Relaxed structures: amorphous Si62Mg38 oxynitride with 55% N

A learned potential made each cell by melting and quenching, and DFT then relaxed it at 0 K.

A cell of the glass, with its volume free (Mg16N30O25Si27), relaxed in r2SCAN+rVV10:
98
Lattice="10.463 0 0 0 10.463 0 0 0 10.463" pbc="T T T"
Si 4.664 2.683 0.059
Si 3.318 8.339 0.127
N 7.138 8.541 0.107
Si 8.872 8.659 0.1
N 5.301 4.285 0.375
Mg 7.642 4.999 0.624
N 3.65 9.829 0.904
Mg 5.641 10.217 1.044
O 2.554 7.406 1.243
N 5.435 1.84 1.347
Si 7.063 2.2 1.425
O 10.382 2.735 1.422
Si 1.908 5.957 1.449
O 9.337 8.772 1.629
Mg 1.789 3.262 1.703
Mg 6.589 7.527 2.043
N 8.186 1.174 2.095
O 2.941 4.9 2.133
O 8.186 6.276 2.141
N 7.793 3.648 2.203
Mg 4.782 4.291 2.3
Si 9.17 2.486 2.505
O 0.756 6.079 2.583
O 6.28 9.35 2.707
Mg 2.882 9.953 2.801
Mg 9.804 7.358 2.906
Mg 8.869 10.062 2.951
Si 7.582 5.125 3.196
N 5.952 5.76 3.231
O 1.548 0.616 3.725
O 1.752 3.268 3.721
O 9.828 2.211 3.971
Mg 1.81 5.232 4.088
O 4.981 0.782 4.181
O 4.884 3.656 4.219
O 2.624 8.628 4.242
Si 5.947 9.834 4.209
Si 0.975 2.011 4.341
N 9.827 8.9 4.277
O 8.449 4.87 4.49
Si 5.117 5.396 4.699
N 3.557 6.078 5.013
N 5.245 8.516 5.032
Si 5.042 2.233 5.052
Mg 1.058 9.549 5.05
N 7.418 10.194 5.069
Si 3.657 7.802 5.166
O 7.852 7.602 5.406
Si 8.68 9.019 5.444
O 6.673 2.184 5.559
O 0.782 5.781 5.715
O 0.998 1.851 5.952
Mg 7.831 3.847 6.006
N 6.074 5.44 6.081
Si 6.958 0.721 6.377
N 4.186 2.45 6.466
Si 7.124 6.71 6.542
O 9.826 3.78 6.748
Si 10.109 5.43 6.792
Si 5.276 8.841 6.755
N 5.447 0.066 6.936
N 3.661 8.258 6.898
O 9.209 9.615 6.879
Mg 2.448 5.566 7.043
O 1.216 9.179 6.96
N 8.496 5.919 7.239
Si 0.547 2.657 7.32
Mg 5.121 4.079 7.397
Si 4.4 1.245 7.614
N 6.415 7.926 7.644
N 7.757 1.021 7.83
Si 2.58 9.199 7.795
N 1.65 3.73 7.952
N 7.074 3.654 7.977
O 3.095 0.351 8.085
O 0.442 6.175 8.126
Si 9.28 0.247 8.181
N 10.377 1.548 8.415
Si 7.886 4.991 8.561
Mg 0.284 8.325 8.567
N 3.787 5.019 8.694
Si 6.938 2.198 8.775
N 5.23 1.901 9.019
N 2.213 8.695 9.342
Si 2.464 4.054 9.364
N 6.692 5.954 9.398
Si 6.321 7.657 9.386
N 9.516 9.697 9.464
N 9.142 4.629 9.681
Si 10.413 5.742 9.701
Si 4.959 5.599 9.803
Mg 2.491 0.508 10.019
Mg 9.705 2.637 10.029
O 9.806 7.21 10.136
N 4.734 7.333 10.133
O 7.66 2.293 10.258
N 2.915 2.685 10.429
N 1.395 5.148 10.45

A cell of the glass, with its volume free (Mg18N32O26Si28), relaxed in r2SCAN+rVV10:
104
Lattice="10.6052 0 0 0 10.6052 0 0 0 10.6052" pbc="T T T"
Mg 8.747 4.732 0.21
Si 2.507 5.073 0.163
Si 5.378 0.032 0.39
O 6.452 1.166 0.727
N 3.96 4.352 0.739
Mg 9.331 8.131 0.729
O 10.546 1.741 0.86
Mg 2.651 10.003 0.922
Si 5.372 5.251 0.961
N 4.9 6.973 0.953
Si 5.906 8.3 0.995
O 9.578 6.296 1.081
O 8.265 2.97 1.244
Si 0.873 3.045 1.364
N 1.763 6.04 1.377
Mg 3.811 2.62 1.828
O 7.392 8.186 1.85
N 5.063 9.59 1.763
Si 0.221 5.857 2.045
N 10.405 4.137 2.179
Mg 3.188 7.174 2.242
N 1.865 2.159 2.41
Mg 0.318 0.546 2.492
Mg 6.954 1.697 2.531
N 9.868 9.255 2.505
N 5.776 4.981 2.625
Si 9.102 3.104 2.654
N 1.969 9.439 2.916
Si 8.303 9.151 3.133
O 5.043 1.019 3.29
Si 5.671 10.101 3.304
O 9.732 1.761 3.373
N 7.345 10.487 3.422
Si 0.504 8.49 3.475
N 0.282 6.789 3.567
Mg 6.505 7.116 3.693
N 7.756 3.168 3.753
Si 6.979 4.626 3.811
Si 4.466 4.929 3.826
O 8.016 5.84 3.768
N 3.716 3.409 3.867
Si 2.129 2.707 4.048
N 3.613 6.365 3.997
O 5.53 8.789 4.324
O 8.19 8.238 4.498
Mg 1.773 5.753 4.569
Si 2.197 10.069 4.554
N 1.151 3.851 4.824
Mg 4.447 1.842 4.917
N 2.361 1.127 4.954
N 5.797 5.017 5.038
Mg 8.877 2.216 5.131
Mg 9.292 6.396 5.079
N 0.807 9.111 5.128
O 3.36 9.415 5.641
Mg 3.807 7.35 5.721
Mg 7.096 9.451 5.671
N 5.648 0.397 6.179
O 10.49 2.039 6.349
Si 0.291 3.699 6.251
N 9.343 4.471 6.295
O 5.082 2.908 6.516
Si 5.356 4.554 6.588
N 1.92 6.829 6.557
Si 0.852 8.147 6.572
O 9.903 7.556 6.813
Si 4.335 10.141 6.759
N 7.737 2.228 6.886
O 3.97 5.357 6.916
Mg 1.48 0.899 6.95
Si 6.156 1.75 7.085
Si 8.176 3.893 7.398
N 1.342 4.144 7.588
N 6.68 4.751 7.635
N 7.631 8.742 7.636
O 4.85 8.809 7.562
Si 2.393 5.552 7.665
O 3.431 0.452 7.788
O 1.199 9.306 7.762
Mg 9.41 1.72 7.966
Si 8.982 7.816 8.21
Si 6.226 8.563 8.515
O 5.658 1.605 8.679
N 0.762 1.64 8.785
O 3.229 2.79 8.782
O 5.758 6.991 8.811
Si 1.603 3.107 8.946
O 8.708 3.513 8.948
O 8.32 6.424 8.852
Si 6.814 5.735 9.027
Si 4.022 1.438 9.052
N 2.709 5.848 9.258
N 10.045 8.292 9.435
Si 0.984 8.931 9.414
O 8.993 0.756 9.617
Mg 3.901 7.347 9.699
Si 10.534 0.944 10.062
O 2.44 8.583 10.067
N 5.995 9.231 10.091
Mg 7.622 2.172 10.169
N 1.39 3.742 10.511
N 6.709 5.039 10.522
O 0.779 10.217 10.516
N 3.9 0.746 10.571

A cell of the glass, with its volume free (Mg16N30O25Si27), relaxed in r2SCAN+rVV10:
98
Lattice="10.3492 0 0 0 10.3492 0 0 0 10.3492" pbc="T T T"
Si 5.809 7.64 0.013
O 3.491 0.917 0.052
N 3.624 3.765 0.136
Mg 9.178 3.559 0.181
O 2.078 7.569 0.268
O 9.02 0.242 0.424
Si 1.954 3.811 0.5
N 6.004 9.26 0.503
N 7.002 3.965 0.674
Si 7.004 5.673 0.895
N 5.402 6.329 1.069
N 1.284 9.914 1.169
Si 2.379 0.868 1.346
Si 9.913 6.075 1.317
N 1.692 2.398 1.469
N 0.886 4.837 1.551
Si 1.545 8.242 1.714
O 9.472 2.748 1.927
N 10.271 7.664 1.904
N 8.242 6.079 2.01
Mg 6.138 2.791 2.134
Si 6.375 9.568 2.163
O 5.76 0.823 2.372
Mg 9.305 0.861 2.363
Si 0.562 3.352 2.411
O 3.191 0.397 2.642
Mg 4.091 6.391 2.575
N 7.971 9.618 2.774
N 2.555 7.724 2.947
Si 9.259 8.491 3.045
N 5.272 8.98 3.374
Si 4.536 0.219 3.494
O 0.012 9.678 3.609
O 3.571 4.787 3.718
Si 7.883 6.132 3.711
N 0.97 3.494 3.974
N 6.422 2.951 4.104
O 8.547 4.685 4.077
N 6.248 6.385 4.249
N 8.812 7.455 4.349
O 8.947 1.886 4.362
Si 2.181 4.463 4.536
Si 2.447 7.446 4.602
Si 8.021 3.258 4.696
Mg 5.263 4.646 4.713
Mg 7.906 0.247 4.756
Si 5.501 7.905 4.76
N 4.409 0.986 4.942
O 1.648 5.979 4.96
Si 0.446 9.609 5.228
Mg 0.531 2.15 5.285
Si 5.575 2.124 5.412
N 3.941 7.566 5.437
O 1.246 8.215 5.477
O 1.47 0.443 5.583
N 6.638 8.77 5.831
Si 8.313 8.151 5.922
O 2.357 3.75 6.004
N 9.298 9.604 6.018
O 6.712 1.066 6.146
N 5.002 3.404 6.318
N 7.918 3.588 6.312
Mg 0.115 6.375 6.339
Mg 3.241 0.452 6.576
N 8.543 6.978 7.048
Si 6.351 10.027 7.014
Si 3.576 3.714 7.092
Mg 7.3 5.366 7.094
N 0.003 2.258 7.157
Mg 3.456 7.101 7.436
Si 9.029 3.247 7.47
O 9.819 4.747 7.579
O 4.873 10.147 7.648
Mg 9.457 0.431 7.704
O 3.638 5.158 7.829
N 3.011 2.305 8.084
N 1.244 6.54 8.174
O 7.535 9.988 8.153
O 2.551 8.837 8.314
Si 1.185 2.256 8.406
O 6.219 4.735 8.621
N 8.227 2.723 8.923
Si 0.377 5.243 8.856
Mg 8.82 7.395 8.975
N 0.76 0.819 9.101
O 4.767 7.531 9.103
Si 1.474 7.914 9.097
Mg 4.112 9.501 9.34
Si 6.756 3.426 9.394
N 0.991 3.71 9.404
O 10.345 8.694 9.402
O 5.605 2.153 9.482
Si 3.932 2.338 9.607
Mg 4.538 5.393 9.553
Mg 7.248 0.431 9.864
N 9.621 5.764 10.031
O 7.258 6.9 10.004
Si 0.152 10.181 10.234

A cell of the glass, with its volume free (Mg17N32O25Si28), relaxed in r2SCAN+rVV10:
102
Lattice="10.4478 0 0 0 10.4478 0 0 0 10.4478" pbc="T T T"
N 7.955 0.387 -0.001
Si 2.562 6.029 0.062
Mg 1.866 8.797 0.136
N 3.731 7.384 0.158
O 1.727 1.665 0.296
N 5.046 3.952 0.254
Si 6.162 5.274 0.273
Si 3.238 1.109 0.509
O 10.159 4.853 0.697
N 7.579 4.654 0.858
O 5.863 8.738 0.919
Si 10.39 6.493 1.02
O 3.044 10.091 1.131
N 9.224 7.802 1.239
N 2.67 4.962 1.402
N 6.408 1.871 1.503
Si 4.776 7.655 1.45
Si 3.976 3.973 1.61
O 5.72 6.239 1.63
Si 7.805 0.843 1.667
O 3.749 2.224 1.714
Mg 0.661 0.929 1.859
Mg 7.406 8.28 1.937
O 9.206 1.744 2.102
Mg 1.039 4.304 2.521
N 0.866 9.451 2.582
Si 5.193 2.126 2.658
N 0.372 6.513 2.701
Si 10.198 8.167 2.733
Mg 6.802 4.676 2.771
N 7.816 10.121 2.868
O 1.619 2.32 3.025
N 4.097 7.965 2.985
Mg 2.852 9.545 2.962
N 4.936 3.767 3.1
Mg 2.261 6.807 3.425
O 9.814 3.833 3.519
O 4.856 0.856 3.615
Si 9.307 2.307 3.679
O 6.722 8.101 3.898
O 2.196 4.953 4.079
Mg 9.464 5.712 4.218
O 7.76 2.425 4.326
N 9.411 8.275 4.283
Si 7.977 9.207 4.278
Si 5.138 7.993 4.377
N 10.315 1.26 4.639
Si 1.455 1.994 4.59
N 7.511 5.141 4.609
Mg 4.09 4.598 4.825
Mg 0.548 9.724 4.754
O 1.934 7.993 5.023
Si 4.457 0.61 5.177
N 4.997 6.503 5.178
N 2.79 1.144 5.381
Si 7.566 3.636 5.459
N 4.747 9.365 5.469
Si 1.483 4.843 5.577
O 1.186 3.2 5.669
Si 6.361 5.701 5.772
O 7.711 9.641 5.835
N 0.088 5.66 5.952
Mg 0.182 7.589 5.999
O 5.422 1.451 6.198
N 5.999 3.964 6.262
Mg 3.231 7.116 6.28
Mg 9.914 1.917 6.543
N 2.891 5.13 6.46
O 8.716 3.408 6.568
O 0.259 9.347 6.757
O 7.214 6.444 6.917
Si 2.723 1.367 7.206
Si 4.721 9.35 7.236
Si 5.419 2.68 7.345
Si 7.798 9.599 7.467
O 3.575 0.016 7.604
Mg 9.895 4.698 7.592
N 1.108 1.288 7.743
N 3.669 2.798 7.704
N 4.275 7.888 7.824
N 8.872 0.516 7.913
Si 2.807 4.367 7.946
O 6.173 9.863 7.924
Si 0.187 10.33 8.025
O 1.248 4.103 8.386
N 8.228 8.274 8.443
Si 7.566 6.722 8.476
N 6.551 2.354 8.757
O 8.688 5.545 8.984
N 3.389 5.49 9.08
Si 4.464 6.833 9.076
Si 8.168 1.604 9.164
Mg 0.776 2.545 9.371
N 6.124 6.328 9.372
N 9.229 2.892 9.517
O 0.451 9.701 9.493
N 4.561 1.13 9.985
Mg 5.945 10.079 9.982
Mg 9.137 9.079 10.088
Si 5.651 2.375 10.29
Si 8.84 4.359 10.28
N 1.137 6.915 10.385

A cell of the glass, with its volume free (Mg16N30O25Si27), relaxed in r2SCAN+rVV10:
98
Lattice="10.4749 0 0 0 10.4749 0 0 0 10.4749" pbc="T T T"
O 0.773 3.393 0.12
Si 5.422 0.363 0.167
O 10.394 6.478 0.181
N 5.437 6.674 0.33
N 4.804 9.302 0.416
N 7.093 0.667 0.598
Si 6.411 5.31 0.569
Si 8.886 7.001 0.562
Si 4.093 7.744 0.553
Si 9.96 2.642 0.76
N 10.273 1.007 0.894
Mg 8.926 10.002 0.918
Si 1.321 0.265 0.981
N 4.526 1.591 1.045
Si 4.456 3.338 1.005
O 0.962 9.149 1.019
N 8.042 5.624 1.091
Mg 6.552 8.315 1.087
N 5.921 3.944 1.382
O 8.985 8.203 1.694
Mg 7.064 2.367 1.997
O 3.336 7.509 2.008
O 3.206 3.332 2.091
O 9.293 3.328 2.095
N 2.16 0.735 2.356
Si 3.542 1.702 2.478
Si 8.753 4.866 2.46
Mg 0.21 7.842 2.627
O 6.353 8.161 2.948
N 9.841 5.834 3.218
O 7.518 4.443 3.393
Si 3.045 7.688 3.626
O 0.163 9.693 3.614
O 6.701 1.63 3.748
Si 1.734 10.404 3.817
N 1.635 6.868 3.989
N 4.044 1.755 4.099
N 2.902 9.263 4.173
Si 0.509 5.779 4.371
O 4.368 6.94 4.417
Si 5.848 7.704 4.355
Mg 7.074 10.467 4.739
Si 5.549 2.231 4.781
O 8.535 8.719 4.832
Mg 2.478 2.828 4.908
Si 7.077 4.764 4.894
N 1.426 1.094 5.024
Si 9.777 9.806 5.033
N 5.736 3.866 5.228
N 6.887 6.521 5.237
O 8.89 0.653 5.314
O 5.753 9.061 5.279
Mg 3.961 10.416 5.445
O 8.37 4.248 5.801
O 2.975 4.457 5.842
N 0.501 4.732 5.777
Mg 4.607 5.423 5.815
Si 8.077 7.584 5.975
N 5.671 1.096 6.166
N 9.593 6.81 6.309
N 0.381 9.371 6.292
Si 1.271 0.442 6.561
Mg 9.011 2.056 6.649
Si 9.502 5.093 6.635
Si 1.86 5.069 6.832
Si 0.415 7.802 7
O 2.708 0.169 7.243
N 1.856 6.822 7.242
Mg 5.854 9.535 7.252
O 0.328 1.48 7.445
N 7.533 8.339 7.392
Si 5.726 1.77 7.723
O 4.281 8.476 7.655
O 4.762 3.097 7.87
N 4.487 5.866 7.9
N 7.373 2.241 8.123
O 1.746 4.289 8.242
N 9.252 4.6 8.204
Si 3.404 7.183 8.152
O 10.26 8.214 8.518
Si 4.907 4.468 8.745
Si 8.594 8.749 8.685
Mg 6.331 6.923 8.791
N 5.355 0.556 8.874
Si 7.964 3.738 8.908
Mg 3.504 9.907 8.958
N 8.791 10.38 9.078
Mg 0.089 0.811 9.21
N 6.569 4.74 9.289
Mg 2.305 2.812 9.459
Mg 0.327 4.928 9.505
Si 7.825 1.222 9.581
N 2.952 7.607 9.729
N 7.921 7.807 9.912
O 2.003 0.674 9.957
O 3.896 3.959 10.027
N 8.678 2.689 10.094
Mg 1.069 7.886 10.081

A cell of the glass, with its volume free (Mg18N32O26Si28), relaxed in r2SCAN+rVV10:
104
Lattice="10.5535 0 0 0 10.5535 0 0 0 10.5535" pbc="T T T"
Mg 7.191 10.241 0.104
Si 6.159 2.54 0.207
N 5.557 9.012 0.208
O 4.483 2.559 0.41
O 6.835 3.952 0.594
N 4.738 6.194 0.726
O 9.563 3.657 0.864
O 2.002 7.268 1.151
Mg 8.899 7.599 1.208
Si 5.449 7.657 1.306
O 8.426 9.433 1.273
N 10.241 0.835 1.402
N 6.792 1.369 1.382
N 2.152 2.141 1.401
N 2.221 9.93 1.534
Mg 4.2 9.98 1.498
Mg 2.586 5.346 1.597
Si 3.717 2.425 1.931
Mg 5.73 4.871 1.939
O 6.95 7.206 1.877
Si 1.325 0.771 1.967
Mg 8.659 2.134 1.962
Si 1.751 8.496 2.216
Si 9.6 10.031 2.176
Si 9.913 4.459 2.258
O 0.03 8.615 2.286
N 9.196 5.961 2.433
O 0.956 4.659 2.532
O 4.582 8.322 2.516
N 3.939 3.955 2.702
N 4.402 1.089 2.777
Si 6.094 0.979 3.026
Si 7.765 6.526 3.207
O 9.434 3.267 3.327
N 1.142 0.816 3.708
Mg 1.021 2.933 3.668
N 6.69 5.355 3.703
Mg 0.012 6.984 3.658
N 2.096 7.716 3.659
N 6.399 10.049 3.799
N 9.125 10.413 3.81
O 6.561 2.182 4.121
N 8.369 7.784 4.163
Mg 3.07 0.812 4.364
Si 3.606 3.927 4.375
Mg 4.836 8.904 4.382
Si 7.824 9.4 4.388
Si 10.508 0.257 4.813
Si 2.932 6.845 4.782
O 2.774 2.64 4.891
N 2.581 5.208 4.908
O 4.632 6.854 4.89
Si 5.826 5.607 5.068
Mg 9.143 2.899 5.275
O 0.344 3.722 5.364
O 0.435 9.206 5.381
N 5.009 4.061 5.456
O 0.088 6.304 5.543
Si 6.158 2.662 5.649
N 3.298 9.994 5.801
Si 1.083 5.06 5.871
Mg 9.462 7.8 5.973
N 10.187 1.254 6.111
Si 1.917 9.002 6.141
O 7.781 9.298 6.092
O 2.444 7.46 6.233
O 6.671 6.091 6.359
O 5.484 1.428 6.543
N 7.53 3.063 6.525
Mg 1.28 2.458 6.766
Mg 3.703 4.62 7.037
N 1.764 4.534 7.325
Si 3.145 0.043 7.485
Mg 9.037 1.092 7.75
Si 7.625 8.992 7.726
N 1.692 9.631 7.717
O 2.776 1.593 7.862
Si 6.293 6.15 7.958
N 9.322 8.407 7.975
Si 5.896 0.868 8.08
Si 7.446 3.325 8.188
N 6.334 7.896 8.247
N 4.823 5.477 8.382
N 4.587 10.302 8.437
N 7.332 10.518 8.429
O 7.363 4.964 8.537
Si 0.252 9.436 8.628
O 8.809 2.78 8.904
Si 1.163 4.723 8.895
N 10.248 5.505 8.898
N 6.194 2.334 9.013
O 10.265 0.315 9.105
Si 9.785 7.077 9.111
Si 4.976 8.75 9.175
N 3.555 7.781 9.342
O 1.132 3.169 9.428
Si 4.05 6.1 9.719
N 0.561 8.088 9.664
Mg 2.743 2.2 9.836
N 2.346 5.6 9.9
Si 2.046 7.369 10.045
Mg 8.603 4.843 10.135
O 8.506 6.904 10.089
Mg 10.26 2.101 10.205
